Relaxed structures from a DFT study of gaseous PbOCl2; name: dichlorooxolead

They can include metastable forms and fragments. An ion may have rearranged or come apart. Learned potentials proposed many of the starting structures.

The neutral form of PbOCl2 (2 Cl, 1 O and 1 Pb atoms, singlet), relaxed in ωB97X-D3(BJ):
4
pbc="F F F"
Pb 0.075 -0.177 -0.215
O 0.585 -1.332 -1.624
Cl -0.09 2.186 -0.171
Cl -0.57 -0.677 2.01

The cation of PbOCl2 (2 Cl, 1 O and 1 Pb atoms, charge +1, doublet), relaxed in ωB97X-D3(BJ):
4
pbc="F F F"
Pb 0.021 0.026 0.002
O 1.372 1.522 0.136
Cl 0.228 -1.739 1.451
Cl -1.621 0.191 -1.589

The anion of PbOCl2 (2 Cl, 1 O and 1 Pb atoms, charge -1, doublet), relaxed in ωB97X-D3(BJ):
4
pbc="F F F"
Pb -0.821 -0.161 -0.356
O 0.791 -1.167 -1.38
Cl 0.218 2.174 -0.285
Cl -0.187 -0.846 2.021
